Relaxed surfaces of ZrCoP (Pnma)

Miller indices refer to the conventional cell with roughly a = 6.3 Å, b = 3.7 Å, c = 7.1 Å. A slab's termination, or an adsorbate's site, needn't be the most stable one. Unless it was free, the lattice is the bulk crystal's, which may come from another functional.

A (210) slab (12 Co, 12 P and 12 Zr atoms), relaxed in RPBE:
36
Lattice="7.1991 0 0 0 9.7906 0 0 0 21.2864" pbc="T T F"
P 2.682 2.67 7.575
P 0.918 7.566 7.575
Zr 2.188 0.104 7.794
Zr 1.412 4.999 7.794
P 6.252 4.019 8.401
P 4.547 8.914 8.401
Co 0.461 2.267 8.463
Co 3.993 4.368 8.463
Co 3.139 7.163 8.463
Co 6.806 9.263 8.463
Zr 5.005 1.687 8.719
Zr 5.794 6.582 8.719
P 0.8 0.542 10.012
P 2.799 5.437 10.012
Co 0.427 4.754 10.227
Co 3.173 9.649 10.227
Zr 2.239 2.756 10.298
Zr 1.361 7.651 10.298
Zr 4.96 4.213 10.988
Zr 5.838 9.108 10.988
Co 6.773 2.215 11.06
Co 4.026 7.11 11.06
P 4.4 1.531 11.274
P 6.399 6.427 11.274
Zr 1.405 0.386 12.568
Zr 2.194 5.282 12.568
Co 3.206 2.601 12.823
Co 6.738 4.701 12.824
Co 0.393 7.496 12.823
Co 4.061 9.597 12.824
P 0.947 2.95 12.885
P 2.652 7.845 12.885
Zr 5.787 1.97 13.492
Zr 5.011 6.865 13.492
P 4.517 4.298 13.711
P 6.282 9.194 13.711

A (210) slab with CH3 added as an adsorbate (1 C, 12 Co, 3 H, 12 P and 12 Zr atoms), relaxed in RPBE with the first 18 atoms held:
40
Lattice="7.1991 0 0 0 9.7906 0 0 0 21.2864" pbc="T T F"
P 2.682 2.67 6.325
P 0.918 7.566 6.325
Zr 2.188 0.104 6.544
Zr 1.412 4.999 6.544
Co 0.461 2.267 7.213
P 6.252 4.019 7.151
Co 3.993 4.368 7.213
Co 3.139 7.163 7.213
P 4.547 8.914 7.151
Co 6.806 9.263 7.213
Zr 5.005 1.687 7.469
Zr 5.794 6.582 7.469
P 0.8 0.542 8.762
P 2.799 5.437 8.762
Zr 2.239 2.756 9.048
Co 0.427 4.754 8.977
Zr 1.361 7.651 9.048
Co 3.173 9.649 8.977
Co 6.749 2.206 9.736
Zr 4.98 4.225 9.761
Co 4.038 7.122 9.765
Zr 5.845 9.11 9.751
P 4.41 1.555 10.014
P 6.371 6.464 10.033
Zr 1.376 0.441 11.313
Zr 2.235 5.337 11.304
P 0.884 3.041 11.499
Co 3.182 2.633 11.557
P 2.672 7.916 11.557
Co 4.058 9.693 11.591
Co 6.78 4.919 11.733
Co 0.38 7.477 11.676
Zr 5.772 2.046 12.226
Zr 5.006 6.942 12.29
P 4.487 4.35 12.473
P 6.259 9.286 12.45
C 7.194 6.186 13.509
H 0.79 6.893 13.81
H 0.32 5.195 13.875
H 6.338 6.445 14.183

A (210) slab with CH3 added as an adsorbate (1 C, 12 Co, 3 H, 12 P and 12 Zr atoms), relaxed in RPBE with the first 18 atoms held:
40
Lattice="7.1991 0 0 0 9.7906 0 0 0 21.2864" pbc="T T F"
P 2.682 2.67 6.325
P 0.918 7.566 6.325
Zr 2.188 0.104 6.544
Zr 1.412 4.999 6.544
Co 0.461 2.267 7.213
P 6.252 4.019 7.151
Co 3.993 4.368 7.213
Co 3.139 7.163 7.213
P 4.547 8.914 7.151
Co 6.806 9.263 7.213
Zr 5.005 1.687 7.469
Zr 5.794 6.582 7.469
P 0.8 0.542 8.762
P 2.799 5.437 8.762
Zr 2.239 2.756 9.048
Co 0.427 4.754 8.977
Zr 1.361 7.651 9.048
Co 3.173 9.649 8.977
Co 6.753 2.21 9.739
Zr 5.835 9.112 9.738
Zr 4.972 4.223 9.763
Co 4.038 7.118 9.77
P 4.412 1.554 10.011
P 6.373 6.449 10.035
Zr 1.396 0.444 11.316
Zr 2.219 5.337 11.328
P 0.876 3.038 11.5
Co 3.17 2.617 11.551
Co 0.421 7.558 11.551
P 2.697 7.911 11.575
Co 4.073 9.683 11.591
Co 6.808 4.954 11.762
Zr 5.768 2.024 12.225
Zr 5.039 6.912 12.302
P 4.471 4.323 12.46
P 6.284 9.255 12.458
C 7.119 5.777 13.666
H 0.853 6.314 13.903
H 7.122 4.835 14.237
H 6.343 6.397 14.192

A (210) slab with CH3 added as an adsorbate (1 C, 12 Co, 3 H, 12 P and 12 Zr atoms), relaxed in RPBE with the first 18 atoms held:
40
Lattice="7.1991 0 0 0 9.7906 0 0 0 21.2864" pbc="T T F"
P 2.682 2.67 6.325
P 0.918 7.566 6.325
Zr 2.188 0.104 6.544
Zr 1.412 4.999 6.544
Co 0.461 2.267 7.213
P 6.252 4.019 7.151
Co 3.993 4.368 7.213
Co 3.139 7.163 7.213
P 4.547 8.914 7.151
Co 6.806 9.263 7.213
Zr 5.005 1.687 7.469
Zr 5.794 6.582 7.469
P 0.8 0.542 8.762
P 2.799 5.437 8.762
Zr 2.239 2.756 9.048
Co 0.427 4.754 8.977
Zr 1.361 7.651 9.048
Co 3.173 9.649 8.977
Co 6.739 2.199 9.721
Zr 4.98 4.225 9.758
Co 4.04 7.104 9.774
Zr 5.844 9.116 9.753
P 4.411 1.563 10.017
P 6.38 6.465 10.026
Zr 1.365 0.459 11.313
Zr 2.212 5.365 11.36
P 0.868 3.048 11.46
P 2.674 7.964 11.513
Co 3.184 2.67 11.555
Co 4.062 9.74 11.61
Co 6.773 4.928 11.732
Co 0.384 7.474 11.671
Zr 5.773 2.051 12.233
Zr 4.958 6.97 12.234
P 4.518 4.377 12.478
P 6.258 9.279 12.467
C 0.699 5.96 13.325
H 1.737 5.613 13.583
H 0.637 6.95 13.819
H 0.04 5.296 13.915
